Relaxed surfaces of HfTiSc2Ir4 (P4/mmm)

Miller indices refer to the conventional cell with roughly a = 3.1 Å, c = 13.7 Å. A slab's termination, or an adsorbate's site, needn't be the most stable one. Unless it was free, the lattice is the bulk crystal's, which may come from another functional.

A (104) slab (4 Hf, 16 Ir, 8 Sc and 4 Ti atoms), relaxed in RPBE:
32
Lattice="3.1232 0 0 0 18.7129 0 0 0 22.2313" pbc="T T F"
Sc 0 8.031 7.544
Hf 0 12.862 7.53
Sc 0 17.543 7.557
Ir 1.562 10.486 7.719
Ir 1.562 15.147 7.727
Ti 0 3.446 7.766
Ir 1.562 1.204 7.948
Ir 1.562 5.599 7.854
Ir 1.562 12.835 9.83
Ir 1.562 8.135 9.928
Hf 0 10.478 9.892
Sc 0 15.237 9.889
Ti 0 1.11 9.975
Ir 1.562 3.353 9.953
Sc 0 5.761 10.001
Ir 1.562 17.612 9.989
Ir 1.562 1.048 12.242
Sc 0 12.899 12.23
Sc 0 3.423 12.342
Hf 0 8.182 12.339
Ir 1.562 10.525 12.303
Ir 1.562 15.307 12.278
Ti 0 17.55 12.256
Ir 1.562 5.825 12.401
Ir 1.562 17.456 14.283
Ir 1.562 13.061 14.377
Ir 1.562 3.513 14.504
Ir 1.562 8.174 14.512
Ti 0 15.214 14.465
Sc 0 1.117 14.675
Hf 0 5.798 14.701
Sc 0 10.629 14.688

A (104) slab with CO added as an adsorbate (1 C, 8 Hf, 32 Ir, 1 O, 16 Sc and 8 Ti atoms), relaxed in RPBE with the first 32 atoms held:
66
Lattice="6.2465 0 0 0 18.7129 0 0 0 22.2313" pbc="T T F"
Sc 0 8.031 6.294
Sc 3.123 8.031 6.294
Hf 0 12.862 6.28
Hf 3.123 12.862 6.28
Sc 0 17.543 6.307
Sc 3.123 17.543 6.307
Ti 0 3.446 6.516
Ti 3.123 3.446 6.516
Ir 1.562 10.486 6.469
Ir 4.685 10.486 6.469
Ir 1.562 15.147 6.477
Ir 4.685 15.147 6.477
Ir 1.562 5.599 6.604
Ir 4.685 5.599 6.604
Ir 1.562 1.204 6.698
Ir 4.685 1.204 6.698
Hf 0 10.478 8.642
Hf 3.123 10.478 8.642
Ir 1.562 12.835 8.58
Ir 4.685 12.835 8.58
Sc 0 15.237 8.639
Sc 3.123 15.237 8.639
Ti 0 1.11 8.725
Ti 3.123 1.11 8.725
Ir 1.562 3.353 8.703
Ir 4.685 3.353 8.703
Ir 1.562 8.135 8.678
Ir 4.685 8.135 8.678
Ir 1.562 17.612 8.739
Ir 4.685 17.612 8.739
Sc 0 5.761 8.751
Sc 3.123 5.761 8.751
Ir 1.562 1.055 10.989
Ir 4.685 1.05 10.991
Sc 3.149 12.905 10.962
Sc 6.221 12.905 10.962
Ir 4.685 15.321 11.042
Ti 0.001 17.562 10.992
Ti 3.122 17.561 10.992
Sc 0.001 3.431 11.086
Sc 3.123 3.431 11.086
Hf 0.002 8.183 11.075
Hf 3.121 8.183 11.075
Ir 4.685 10.537 11.061
Ir 1.562 10.579 11.07
Ir 1.562 15.226 11.088
Ir 1.562 5.835 11.153
Ir 4.685 5.837 11.154
Ir 1.562 17.48 13.018
Ir 4.685 17.487 13.034
Ir 4.684 13.095 13.13
Ir 4.685 3.524 13.25
Ir 1.562 8.194 13.25
Ir 4.685 8.185 13.247
Ti 3.156 15.297 13.237
Ti 6.214 15.298 13.237
Ir 1.562 3.523 13.251
Ir 1.561 13.126 13.318
Sc 0.001 1.144 13.434
Sc 3.123 1.144 13.434
Sc 3.152 10.583 13.427
Sc 6.218 10.581 13.427
Hf 0.001 5.801 13.454
Hf 3.122 5.801 13.454
C 1.553 12.784 15.148
O 1.545 12.61 16.31
